Relaxed structures from a DFT study of Zr on Al's site next to interstitial H in Al2O3 (R-3c)

They can include metastable forms, forms that only their symmetry keeps from distorting, and reference structures, such as a clean host or a free molecule. Many lattices were held, and may come from another functional. Learned potentials proposed many of the starting structures, and made any amorphous part.

A supercell with the defect (31 Al, 1 H, 48 O and 1 Zr atoms, charge -2, net moment 2 μB), relaxed in r2SCAN:
81
Lattice="4.7596 8.2438 0 9.5191 0 0 4.7596 -2.7479 -8.6642" pbc="T T T"
Al 9.527 -0.006 -8.428
Al 11.901 4.132 -8.428
Al 16.65 4.119 -8.427
Zr 14.279 0 -8.215
O 10.351 -1.419 -7.603
O 7.887 -0.121 -7.588
O 10.221 1.497 -7.576
O 8.083 2.765 -7.577
O 12.819 2.77 -7.589
O 10.253 3.982 -7.576
O 15.014 4.111 -7.602
O 12.713 5.553 -7.603
O 17.369 5.598 -7.588
O 5.893 -1.684 -7.549
O 12.255 -0.139 -7.55
O 15.169 1.822 -7.548
Al 7.167 1.372 -6.724
Al 11.887 1.399 -6.725
Al 9.505 5.473 -6.724
Al 14.279 5.496 -6.74
H 4.759 -0.004 -6.438
Al 7.166 -1.418 -6.257
Al 11.849 -1.374 -6.258
Al 9.52 2.747 -6.266
Al 14.305 2.793 -6.257
O 8.805 -1.494 -5.406
O 11.152 0.113 -5.36
O 8.625 1.39 -5.412
O 11.144 2.65 -5.412
O 6.424 2.652 -5.36
O 8.793 4.202 -5.412
O 13.55 4.249 -5.407
O 10.987 5.478 -5.359
O 15.725 5.488 -5.406
O 3.946 -1.613 -5.345
O 6.563 0.1 -5.346
O 13.293 1.511 -5.346
Al 4.76 -0.001 -4.817
Al 9.512 0.007 -4.561
Al 7.151 4.125 -4.561
Al 11.897 4.111 -4.561
Al 7.147 1.374 -4.072
Al 11.896 1.38 -4.073
Al 9.517 5.49 -4.072
Al 14.279 5.496 -4.095
O 3.296 -0.002 -3.271
O 8.079 -0.023 -3.26
O 5.49 1.268 -3.271
O 12.639 2.886 -3.26
O 7.842 5.381 -3.259
O 10.252 6.979 -3.271
O 10.244 1.263 -3.246
O 7.872 2.864 -3.246
O 5.673 4.129 -3.244
O 10.443 4.116 -3.246
O 12.639 5.389 -3.243
O 15.006 6.971 -3.243
Al 4.761 2.739 -2.416
Al 9.52 2.747 -2.366
Al 7.148 6.875 -2.416
Al 11.89 6.874 -2.416
Al 4.76 0 -2.014
Al 9.514 -0.015 -1.935
Al 7.13 4.134 -1.935
Al 11.915 4.125 -1.935
O 8.708 1.417 -1.182
O 11.078 2.71 -1.182
O 8.774 4.115 -1.182
O 1.661 -0.133 -1.109
O 6.402 -0.116 -1.119
O 4.039 1.479 -1.119
O 6.197 2.751 -1.109
O 4.038 4.016 -1.081
O 6.402 5.609 -1.082
O 11.184 5.624 -1.11
O 8.6 6.879 -1.119
O 13.361 6.861 -1.081
Al 2.403 1.348 -0.251
Al 7.106 1.368 -0.251
Al 9.531 5.528 -0.251
Al 4.76 5.496 -0.226

A supercell with the defect (31 Al, 1 H, 48 O and 1 Zr atoms, charge -2, net moment 2 μB), relaxed in HSE06:
81
Lattice="4.7596 8.2438 0 9.5191 0 0 4.7596 -2.7479 -8.6642" pbc="T T T"
Al 9.527 -0.006 -8.426
Al 11.901 4.132 -8.426
Al 16.65 4.119 -8.426
Zr 14.279 0 -8.228
O 10.352 -1.418 -7.603
O 7.886 -0.121 -7.588
O 10.221 1.497 -7.577
O 8.083 2.766 -7.577
O 12.819 2.769 -7.588
O 10.253 3.982 -7.576
O 15.014 4.109 -7.602
O 12.711 5.554 -7.602
O 17.37 5.598 -7.588
O 5.89 -1.679 -7.545
O 12.26 -0.138 -7.547
O 15.167 1.818 -7.545
Al 7.168 1.373 -6.724
Al 11.886 1.399 -6.725
Al 9.505 5.472 -6.724
Al 14.28 5.496 -6.742
H 4.759 -0.004 -6.445
Al 7.165 -1.419 -6.256
Al 11.85 -1.373 -6.257
Al 9.52 2.747 -6.264
Al 14.306 2.792 -6.256
O 8.805 -1.494 -5.406
O 11.151 0.113 -5.36
O 8.625 1.39 -5.413
O 11.144 2.649 -5.413
O 6.425 2.653 -5.359
O 8.793 4.202 -5.413
O 13.551 4.248 -5.406
O 10.988 5.477 -5.359
O 15.725 5.489 -5.406
O 3.948 -1.613 -5.347
O 6.562 0.102 -5.347
O 13.292 1.51 -5.346
Al 4.76 -0.001 -4.822
Al 9.511 0.007 -4.563
Al 7.151 4.126 -4.563
Al 11.898 4.11 -4.563
Al 7.145 1.374 -4.071
Al 11.897 1.378 -4.072
Al 9.518 5.49 -4.071
Al 14.279 5.496 -4.094
O 3.296 -0.003 -3.271
O 8.078 -0.023 -3.26
O 5.49 1.268 -3.27
O 12.638 2.886 -3.26
O 7.842 5.381 -3.259
O 10.253 6.979 -3.271
O 10.243 1.263 -3.247
O 7.871 2.864 -3.247
O 5.673 4.13 -3.243
O 10.443 4.117 -3.247
O 12.639 5.388 -3.242
O 15.005 6.971 -3.242
Al 4.761 2.738 -2.416
Al 9.52 2.748 -2.373
Al 7.148 6.876 -2.416
Al 11.89 6.874 -2.416
Al 4.76 0 -2.014
Al 9.513 -0.015 -1.934
Al 7.13 4.135 -1.934
Al 11.916 4.124 -1.934
O 8.709 1.419 -1.183
O 11.076 2.711 -1.183
O 8.774 4.113 -1.183
O 1.66 -0.132 -1.108
O 6.403 -0.116 -1.118
O 4.038 1.479 -1.118
O 6.197 2.751 -1.108
O 4.038 4.016 -1.081
O 6.402 5.61 -1.081
O 11.184 5.624 -1.109
O 8.6 6.879 -1.118
O 13.36 6.861 -1.08
Al 2.401 1.349 -0.25
Al 7.107 1.368 -0.251
Al 9.53 5.527 -0.25
Al 4.76 5.496 -0.227

A supercell with the defect (31 Al, 1 H, 48 O and 1 Zr atoms, charge -2, net moment 2 μB), relaxed in PBEsol:
81
Lattice="4.7596 8.2438 0 9.5191 0 0 4.7596 -2.7479 -8.6642" pbc="T T T"
Al 9.534 -0.005 -8.425
Al 11.896 4.138 -8.424
Al 16.647 4.112 -8.424
Zr 14.279 0 -8.223
O 5.89 -1.678 -7.56
O 10.357 -1.421 -7.603
O 7.895 -0.125 -7.586
O 12.262 -0.14 -7.563
O 10.227 1.5 -7.577
O 15.165 1.817 -7.561
O 8.082 2.759 -7.577
O 12.818 2.779 -7.587
O 10.248 3.986 -7.576
O 15.009 4.107 -7.602
O 12.711 5.56 -7.602
O 17.363 5.594 -7.586
Al 7.161 1.362 -6.729
Al 11.899 1.399 -6.73
Al 9.499 5.482 -6.728
Al 14.279 5.496 -6.738
H 4.757 -0.005 -6.446
Al 7.165 -1.416 -6.258
Al 11.852 -1.374 -6.26
Al 9.52 2.747 -6.264
Al 14.304 2.791 -6.259
O 8.806 -1.495 -5.405
O 11.157 0.116 -5.365
O 8.624 1.388 -5.411
O 6.424 2.646 -5.365
O 11.146 2.648 -5.411
O 8.793 4.203 -5.411
O 13.55 4.25 -5.406
O 10.982 5.481 -5.363
O 15.724 5.488 -5.405
O 3.942 -1.612 -5.34
O 6.563 0.095 -5.34
O 13.297 1.514 -5.34
Al 4.76 -0.001 -4.798
Al 9.514 0.007 -4.565
Al 7.15 4.124 -4.566
Al 11.897 4.112 -4.565
Al 7.15 1.374 -4.071
Al 11.895 1.382 -4.072
Al 9.515 5.487 -4.071
Al 14.279 5.496 -4.092
O 3.3 -0.001 -3.274
O 8.082 -0.022 -3.257
O 5.488 1.265 -3.273
O 12.636 2.889 -3.257
O 7.842 5.378 -3.256
O 10.249 6.982 -3.274
O 10.243 1.263 -3.244
O 7.871 2.865 -3.245
O 5.674 4.128 -3.245
O 10.443 4.116 -3.245
O 12.637 5.388 -3.243
O 15.006 6.973 -3.244
Al 4.76 2.738 -2.418
Al 9.52 2.748 -2.368
Al 7.148 6.875 -2.418
Al 11.89 6.875 -2.419
Al 4.759 0 -2.007
Al 9.516 -0.015 -1.931
Al 7.128 4.133 -1.932
Al 11.915 4.127 -1.932
O 8.713 1.422 -1.175
O 11.071 2.713 -1.175
O 8.776 4.107 -1.174
O 1.663 -0.131 -1.111
O 6.402 -0.118 -1.119
O 4.041 1.48 -1.119
O 6.197 2.748 -1.112
O 4.04 4.015 -1.081
O 6.402 5.612 -1.082
O 11.181 5.626 -1.112
O 8.598 6.881 -1.119
O 13.358 6.861 -1.081
Al 2.405 1.353 -0.252
Al 7.108 1.363 -0.253
Al 9.525 5.529 -0.253
Al 4.76 5.496 -0.227

A supercell with the defect (31 Al, 1 H, 48 O and 1 Zr atoms, charge -2, net moment 2 μB), relaxed in RPBE:
81
Lattice="4.7596 8.2438 0 9.5191 0 0 4.7596 -2.7479 -8.6642" pbc="T T T"
Al 9.533 -0.004 -8.425
Al 11.896 4.136 -8.425
Al 16.648 4.112 -8.425
Zr 14.278 0 -8.214
O 5.888 -1.684 -7.56
O 10.351 -1.42 -7.604
O 7.893 -0.121 -7.588
O 12.256 -0.135 -7.562
O 10.227 1.496 -7.576
O 15.172 1.818 -7.56
O 8.079 2.761 -7.576
O 12.816 2.775 -7.588
O 10.251 3.988 -7.575
O 15.013 4.111 -7.603
O 12.713 5.554 -7.603
O 17.367 5.592 -7.588
Al 7.165 1.362 -6.726
Al 11.898 1.401 -6.728
Al 9.497 5.48 -6.727
Al 14.279 5.496 -6.737
H 4.757 -0.004 -6.44
Al 7.164 -1.418 -6.259
Al 11.851 -1.373 -6.26
Al 9.52 2.747 -6.264
Al 14.306 2.79 -6.259
O 8.804 -1.491 -5.406
O 11.155 0.112 -5.363
O 8.628 1.389 -5.411
O 6.422 2.65 -5.363
O 11.144 2.652 -5.411
O 8.791 4.2 -5.411
O 13.548 4.246 -5.406
O 10.987 5.48 -5.362
O 15.728 5.487 -5.406
O 3.939 -1.61 -5.34
O 6.563 0.092 -5.341
O 13.3 1.516 -5.34
Al 4.76 -0.001 -4.808
Al 9.514 0.007 -4.564
Al 7.15 4.125 -4.565
Al 11.897 4.112 -4.564
Al 7.149 1.374 -4.069
Al 11.895 1.381 -4.07
Al 9.516 5.487 -4.069
Al 14.279 5.496 -4.093
O 3.296 -0.002 -3.275
O 8.078 -0.022 -3.257
O 5.49 1.268 -3.274
O 12.638 2.885 -3.257
O 7.843 5.381 -3.256
O 10.252 6.979 -3.275
O 10.245 1.267 -3.244
O 7.874 2.861 -3.244
O 5.67 4.128 -3.244
O 10.44 4.116 -3.245
O 12.64 5.392 -3.243
O 15.008 6.969 -3.244
Al 4.76 2.738 -2.419
Al 9.52 2.748 -2.365
Al 7.149 6.875 -2.418
Al 11.89 6.875 -2.419
Al 4.76 0 -2.011
Al 9.516 -0.015 -1.931
Al 7.128 4.133 -1.931
Al 11.915 4.127 -1.931
O 8.71 1.418 -1.176
O 11.076 2.712 -1.176
O 8.774 4.112 -1.175
O 1.661 -0.128 -1.112
O 6.4 -0.115 -1.12
O 4.039 1.476 -1.12
O 6.2 2.748 -1.113
O 4.038 4.019 -1.081
O 6.4 5.608 -1.081
O 11.18 5.623 -1.113
O 8.603 6.881 -1.12
O 13.363 6.861 -1.08
Al 2.405 1.352 -0.253
Al 7.107 1.363 -0.254
Al 9.526 5.529 -0.254
Al 4.76 5.496 -0.226
